Relaxed structures from a DFT study of an O vacancy near the interface of amorphous Al2O3 on amorphous In3GaZn2O8

They can include metastable forms and reference structures, such as a clean host or a free molecule. Learned potentials proposed many of the starting structures, and made any amorphous part.

A periodic cell (Al104Ga20In60O315Zn40, charge +1, net moment 1 μB), relaxed in HSE06:
539
Lattice="11 11 0 -11 11 0 0 0 26.1985" pbc="T T T"
O 7.54 9.461 0.246
O 0.328 10.062 0.218
O 0.332 21.059 0.2
O -3.468 9.475 0.257
In -2.763 3.533 0.395
In -2.748 14.517 0.402
O -5.469 7.194 0.61
O 5.526 7.18 0.615
In 2.579 3.752 0.664
In 2.596 14.756 0.659
Zn -4.091 11.23 0.806
Zn 6.932 11.225 0.79
Zn -7.403 11.348 0.772
Zn 3.598 11.334 0.775
O -1.764 5.177 1.039
Ga -5.259 5.313 1.039
O -1.724 16.151 1.016
Ga -5.257 16.298 1.047
In 3.46 7.464 1.096
O 1.303 7.702 1.147
In -1.626 9.092 1.092
O -5.004 14.195 1.147
O 5.992 14.203 1.126
In 3.473 18.483 1.111
O 1.323 18.717 1.136
In -1.613 20.086 1.076
O 3.872 5.216 1.423
In 0.098 5.998 1.441
O 3.873 16.233 1.424
In 0.128 17.008 1.411
Zn 0.048 2.419 1.62
Zn 0.072 13.431 1.616
O -1.825 2.271 1.713
O -1.8 13.261 1.724
O -7.729 9.688 1.763
O 3.268 9.668 1.757
Zn -9.669 9.723 1.946
O -7.701 13.041 1.928
O 3.306 13.031 1.925
Zn 1.331 9.704 1.96
O 1.04 3.978 2.295
O 1.071 14.988 2.275
O -1.558 7.501 2.428
O -5.15 11.145 2.446
O 5.867 11.142 2.417
O -1.497 18.473 2.389
O -2.142 10.503 2.597
O 8.869 10.494 2.575
O -10.141 11.795 2.573
O 0.875 11.806 2.578
Zn -2.55 5.74 2.729
O -4.429 16.668 2.728
Zn -2.492 16.711 2.713
O -4.491 5.67 2.763
In -5.643 13.144 2.786
In 5.377 13.132 2.761
O -7.058 7.282 3.17
O 3.894 7.254 3.153
Zn 4.085 5.181 3.427
Zn 4.153 16.158 3.42
Zn -2.127 2.722 3.544
Ga -0.658 11.102 3.488
Ga 10.325 11.084 3.517
Ga -8.666 12.543 3.476
Ga 2.365 12.536 3.491
O 0.543 6.497 3.636
O 0.246 9.445 3.649
In 4.243 9.421 3.6
In -6.732 9.477 3.596
Zn -2.105 13.716 3.553
O 0.62 17.509 3.62
O 0.264 20.442 3.637
O -1.58 4.509 4.042
O -3.829 12.977 3.959
O 7.169 12.959 3.966
O -1.514 15.496 4.035
Ga -0.818 7.74 4.135
O 6.144 8.934 4.149
In 7.252 10.707 4.139
Ga -0.756 18.734 4.096
O -4.859 8.941 4.188
In -3.74 10.708 4.158
O -6.277 14.525 4.198
O 4.733 14.48 4.177
In 0.627 4.43 4.347
Zn 2.292 7.089 4.299
O 3.502 11.315 4.315
O -7.499 11.364 4.324
In 0.688 15.448 4.317
Zn 2.363 18.103 4.324
In 6.466 6.913 4.525
O -0.943 1.499 4.61
In -4.603 6.922 4.594
O -0.967 12.463 4.631
O 1.774 2.587 4.891
O 2.637 5.258 4.854
O 1.774 13.578 4.9
O 2.718 16.268 4.858
O -2.49 7.149 5.025
O -2.426 18.163 4.977
O 2.922 8.67 5.244
O -8.029 8.711 5.268
Zn 1.173 9.485 5.4
Zn 1.203 20.486 5.386
O 8.833 10.202 5.567
In -4.66 13.936 5.604
In 6.284 13.877 5.622
O -4.082 16.021 5.629
O -4.204 5.012 5.692
O -2.232 10.179 5.655
O -0.191 8.111 5.918
O -0.139 19.108 5.891
O -4.709 11.473 5.965
O 6.326 11.476 5.99
In -2.087 5.013 6.058
Zn 4.312 11.471 6.072
Zn -6.708 11.609 6.078
In -1.995 16.001 6.063
In 3.163 3.852 6.198
O 5.194 6.951 6.191
O 0.062 4.846 6.333
In 3.098 14.879 6.26
O 0.163 15.886 6.303
O -5.775 7.056 6.363
Zn 1.169 1.577 6.51
In -1.856 12.068 6.498
In 9.16 12.08 6.47
Zn 1.165 12.579 6.537
O 4.494 13.372 6.621
O -2.903 2.965 6.744
O -6.384 13.455 6.683
O -9.857 10.666 6.847
O -2.881 13.968 6.769
In -2.103 19.423 6.781
In -2.169 8.422 6.862
O 1.202 10.647 6.893
Zn 0.345 6.577 7.08
In 3.879 8.176 7.114
Zn 0.397 17.62 7.078
In -7.097 8.356 7.169
Zn -5.099 16.509 7.245
Zn -5.186 5.494 7.325
O -0.381 2.027 7.511
O -0.396 13.013 7.515
O -1.708 6.451 7.649
O 4.336 10.196 7.609
O -1.603 17.45 7.638
O 2.219 2.701 7.733
O -6.743 10.407 7.701
O 2.119 13.808 7.784
O 1.777 7.731 7.892
O 1.789 18.865 7.93
O 4.165 4.799 7.995
O 7.233 8.74 7.954
In 6.458 10.741 7.987
In -4.588 10.806 7.961
O -3.832 8.832 8.098
O 4.145 15.718 8.1
Ga 0.963 9.451 8.233
Ga 0.944 20.584 8.282
O -2.681 11.605 8.403
O 8.378 11.562 8.375
In 3.999 13.497 8.715
O -0.804 9.188 8.816
In -7 13.704 8.812
In 7.762 13.763 8.842
O -4.13 15.902 8.834
O -4.221 4.817 8.932
O 5.956 12.695 8.919
In -3.29 13.833 8.861
O -0.791 20.232 8.867
In 0.357 3.155 9.016
O -5.094 12.701 8.976
In 0.372 14.002 9.123
O 4.452 7.843 9.187
Zn -2.322 16.609 9.236
Zn -2.423 5.621 9.253
O -6.676 8.152 9.307
O -1.621 3.872 9.678
O -1.586 14.822 9.729
O -9.204 10.02 9.85
In 3.993 9.993 9.835
Zn 2.345 18.416 9.767
In 4.745 5.484 9.905
Zn 2.153 7.467 9.885
In 6.644 8.134 9.851
O 1.864 9.583 9.853
In -7.127 10.204 9.921
O 3.351 11.96 9.945
In -4.469 8.238 9.986
O 1.829 4.002 10.079
O 6.084 10.128 10.139
In -1.6 11.065 10.078
In 4.866 16.162 10.071
In 9.327 11.107 10.154
O -5.028 10.284 10.289
O -0.017 12.282 10.323
O -0.17 1.493 10.414
O -2.541 7.235 10.406
Ga -0.871 8.049 10.351
O 1.784 14.801 10.412
O -2.433 18.195 10.425
Ga -0.814 19.103 10.381
O -7.671 12.291 10.518
O 0.448 6.864 10.647
O -6.158 14.54 10.597
Zn 1.63 11.421 10.672
O 4.581 14.227 10.723
O 0.602 18.009 10.676
Zn -9.521 11.728 10.863
Zn -4.788 12.204 10.87
O -2.919 12.589 10.907
Zn 5.944 12.587 10.919
O 7.96 12.649 10.855
O 3.18 6.349 11.147
O 6.035 6.564 11.143
O 3.237 17.283 11.05
O -5.001 6.53 11.155
O -1.15 9.524 11.506
Ga 2.954 13.872 11.604
O -1.162 20.551 11.555
In -1.765 2.952 11.794
In 1.497 5.127 11.757
Ga -7.153 13.615 11.803
In -1.783 13.979 11.888
In 1.393 16.365 11.877
O 3.728 9.522 12.02
Zn -3.121 6.378 12.135
O -7.338 9.595 12.061
Zn -3.141 17.415 12.16
In -6.533 7.481 12.287
In 4.514 7.496 12.335
O 2.132 12.377 12.313
O -0.116 3.928 12.391
O -0.163 15.015 12.441
O -3.046 4.515 12.559
O -5.814 12.409 12.641
O -3.038 15.551 12.623
O -4.829 8.636 12.685
O 5.354 12.222 12.702
O 6.226 8.58 12.768
O 2.935 3.733 12.862
Zn 5.494 10.346 12.851
Zn -5.667 10.375 12.883
O 2.88 15.186 12.874
O -1.049 1.38 13.293
Ga -1.084 8.966 13.274
O -0.958 12.45 13.327
Ga -1.131 19.989 13.326
Ga 0.774 1.402 13.494
O -2.356 7.617 13.463
O -2.33 18.588 13.535
Ga 0.866 12.459 13.606
O 0.608 8.348 13.707
In -8.61 9.36 13.671
In 2.445 9.416 13.652
O 0.558 19.384 13.801
O 1.016 5.584 13.973
O 3.398 7.511 14.022
O 0.834 16.693 14.021
O 3.403 18.497 13.999
Al -0.02 4.19 14.109
Al -3.475 4.209 14.246
Ga 5.896 13.044 14.223
O -5.346 14.897 14.225
O 5.677 14.89 14.21
Al -0.057 15.217 14.173
Ga -5.1 13.064 14.258
Al -3.488 15.223 14.289
Zn 3.778 4.413 14.419
O -3.305 13.41 14.437
Zn 3.857 15.484 14.401
O 1.342 10.946 14.543
O -9.539 11.02 14.503
O 7.693 13.428 14.497
In 7.11 8.529 14.635
In -3.89 8.572 14.556
O -4.713 10.566 14.625
O 0.915 2.814 14.682
O 6.351 10.48 14.716
O -1.594 9.94 14.787
O 0.947 13.895 14.752
O -1.542 4.52 14.928
Al 0.761 7.03 14.883
O 9.411 9.949 14.856
Al 0.69 18.08 15
O -1.572 15.482 15.062
In -1.841 12.093 15.21
In 9.109 12.088 15.226
O -3.72 5.687 15.324
O -3.741 16.684 15.378
O -7.95 9.367 15.71
O 3.044 9.371 15.719
O -0.803 7.234 15.784
O 4.022 5.756 15.909
Al -2.023 5.939 15.896
Al -7.367 7.623 15.861
Al 3.611 7.623 15.865
O -5.371 7.695 15.91
O -5.791 12.594 15.943
O 5.243 12.586 15.946
O 4.056 16.779 15.925
O -0.833 18.256 15.916
O 5.599 7.673 15.963
Al -2.056 16.96 15.977
O 1.886 6.869 16.202
O 1.913 17.875 16.215
O 2.988 3.527 16.258
Al -1.225 8.944 16.252
Al -9.155 10.543 16.262
Al 1.813 10.524 16.256
Al -4.878 11.092 16.297
Al 6.137 11.078 16.333
O 3.015 14.538 16.294
Al -1.254 19.976 16.338
Al 1.194 2.631 16.449
Al -5.215 5.86 16.375
Al 5.74 5.855 16.406
Al 1.222 13.652 16.518
O -2.93 8.515 16.572
O 8.051 8.492 16.642
O -0.63 2.073 16.667
Al 2.332 5.191 16.702
O -0.623 13.075 16.686
Al 2.373 16.195 16.709
O -3.197 11.435 16.759
O 7.821 11.411 16.818
O 0.271 9.718 16.917
O 2.046 12.143 16.871
O -8.967 12.159 16.89
O 0.297 20.74 16.913
O 0.633 4.298 17.002
Al -6.493 13.889 16.983
Al 4.543 13.883 16.971
O 0.642 15.329 17.037
O -5.287 15.185 17.234
O 5.746 15.191 17.214
Al -1.217 3.573 17.42
O 5.473 9.848 17.41
O -5.515 9.85 17.362
Al -1.235 14.591 17.394
O -2.108 5.148 17.477
Al -4.455 8.287 17.463
Al 6.509 8.277 17.506
O -2.124 16.17 17.556
O -2.975 13.902 17.825
O -4.364 6.43 17.934
O -7.156 7.761 17.855
O 3.82 7.751 17.866
O 8.047 13.892 17.855
O -4.4 17.41 17.973
Al -3.725 4.468 18.098
Al -3.754 15.471 18.123
O -8.407 10.276 18.197
O 2.569 10.267 18.21
Al -6.916 9.413 18.336
Al 4.058 9.405 18.349
Al -3.1 12.244 18.333
Al 7.908 12.241 18.369
O 2.515 5.306 18.451
O -6.82 13.052 18.468
O 4.194 13.05 18.462
O 2.533 16.319 18.458
Al 0.812 9.633 18.662
Al 2.53 12.143 18.707
Al -8.481 12.15 18.729
Al 0.831 20.643 18.659
O 1.418 2.593 18.842
O 1.415 13.588 18.787
Al 2.694 17.981 18.948
Al 2.679 6.967 18.958
Al 1.092 4.379 19.119
O -4.555 11.629 19.144
Al 1.085 15.39 19.082
O -0.804 3.513 19.201
O 1.306 8.015 19.157
O -4.199 8.567 19.221
O 6.451 11.628 19.169
O -0.809 14.512 19.182
O 1.315 19.024 19.15
O -0.859 20.12 19.249
O 6.784 8.553 19.257
O -0.861 9.114 19.276
O -1.686 11.904 19.346
O 0.02 5.771 19.447
O 9.328 11.902 19.375
O 0.022 16.778 19.441
Al -0.126 12.869 19.53
Al -0.119 1.869 19.561
O -10.211 11.226 19.559
O 0.767 11.223 19.553
Al -3.806 6.834 19.674
Al -3.813 17.826 19.702
O -3.511 4.782 19.852
Al -0.354 7.462 19.909
O -3.526 15.774 19.876
Al -1.586 16.069 19.943
Al -0.354 18.463 19.898
Al -1.584 5.068 19.969
O -2.094 6.836 20.02
Al -5.942 12.573 19.975
Al 5.058 12.576 19.974
O -2.097 17.839 20.021
O -6.489 9.392 20.125
O 4.496 9.39 20.139
Al -4.643 10.02 20.277
Al 6.347 10.02 20.29
Al -1.534 10.382 20.255
Al 9.464 10.367 20.26
O -7.665 11.906 20.407
O 3.328 11.909 20.396
O 3.409 17.81 20.547
O 3.404 6.799 20.553
O 1.811 4.342 20.923
O -5.091 6.423 20.854
O 5.904 6.422 20.885
O 1.814 15.336 20.899
O -3.049 10.242 21.048
O -5.111 13.867 20.974
O 5.896 13.872 20.968
O 7.95 10.232 21.055
O 0.426 1.916 21.294
Al -6.196 7.797 21.289
Al 4.796 7.8 21.296
O 0.431 12.925 21.265
Al -4.89 15.668 21.334
Al 6.111 15.673 21.321
O -5.446 11.4 21.375
O 5.543 11.406 21.384
O -8.937 9.843 21.548
Al -7.223 10.509 21.478
Al 3.766 10.516 21.477
Al -10.062 11.203 21.471
Al 0.932 11.211 21.459
O -1.186 4.662 21.641
O 0.129 7.449 21.622
O 2.054 9.847 21.552
O -1.188 15.665 21.622
Al 2.916 16.524 21.64
O 0.128 18.456 21.611
Al 2.917 5.528 21.665
O -0.614 10.437 21.735
O 10.395 10.416 21.733
O -4.855 8.825 21.941
O 6.13 8.833 21.958
Al 1.345 3.12 22.105
Al 1.346 14.122 22.088
O 4.332 4.598 22.226
O 4.334 15.604 22.211
Al -4.51 12.71 22.307
Al 6.485 12.714 22.305
Al 1.668 8.178 22.397
Al 1.674 19.175 22.384
Al 0.081 5.781 22.533
Al 0.078 16.782 22.512
O -7.398 8.291 22.578
O 3.591 8.282 22.587
Al -3.474 9.611 22.638
Al 7.523 9.606 22.646
O -2.854 13.322 22.696
O 8.143 13.321 22.697
O -3.847 4.883 22.83
O 1.852 6.328 22.819
O -3.847 15.876 22.839
O 1.854 17.326 22.796
Al -2.206 4.13 22.99
O -8.269 13.435 23.024
O 2.731 13.439 23.016
Al -2.197 15.135 22.983
O 0.606 4.068 23.346
O -7.041 10.94 23.285
O 3.949 10.937 23.285
O 0.602 15.068 23.329
Al -0.584 10.02 23.428
O -10.006 11.423 23.434
O 0.988 11.434 23.431
Al -0.586 21.004 23.428
O -2.06 8.927 23.457
O -4.001 11.108 23.549
Al -6.883 14.413 23.527
Al 4.117 14.421 23.517
O -2.063 19.916 23.462
O 6.996 11.104 23.554
O -5.442 13.396 23.693
O 5.558 13.405 23.687
O -1.23 16.907 23.747
O -1.228 5.914 23.761
O 0.701 8.822 23.864
Al -8.375 11.87 23.88
Al 2.619 11.876 23.879
O 0.71 19.814 23.854
O 4.964 6.449 24.101
O -6.032 6.457 24.085
Al -4.485 5.788 24.235
Al -6.896 7.924 24.211
Al 4.095 7.914 24.218
Al -4.49 16.773 24.244
Al -5.612 10.825 24.335
Al 5.38 10.811 24.331
Al -2.467 12.537 24.26
Al 8.526 12.527 24.258
Al -1.797 7.411 24.408
Al -1.798 18.396 24.409
O -1.681 3.375 24.608
O -1.194 11.335 24.566
O 9.805 11.33 24.555
O -1.674 14.373 24.604
O -3.491 7.148 24.828
O -5.652 9.121 24.802
O 5.341 9.11 24.809
O -3.49 18.128 24.84
Al 0.056 3.828 24.977
Al 0.064 14.831 24.967
O -7.009 14.391 25.31
O 3.994 14.395 25.301
Al 0.508 0.593 25.353
O 2.77 8.053 25.354
Al 0.508 11.594 25.361
O 2.786 19.064 25.352
O -4.413 4.659 25.593
Al 0.967 8.41 25.629
O -8.673 11.614 25.554
O 2.326 11.608 25.553
O -3.557 12.799 25.649
O 7.438 12.797 25.643
Al -5.33 13.59 25.595
Al 5.661 13.573 25.587
O -4.424 15.628 25.593
Al 0.984 19.411 25.616
O -0.793 7.793 25.796
Al -4.497 8.233 25.813
Al 6.499 8.219 25.817
O -5.828 11.766 25.831
O 5.164 11.76 25.82
O -0.776 18.781 25.783
O 0.421 2.307 25.859
O 0.428 13.312 25.856
O 1.002 4.915 25.993
O 1.024 15.92 25.971
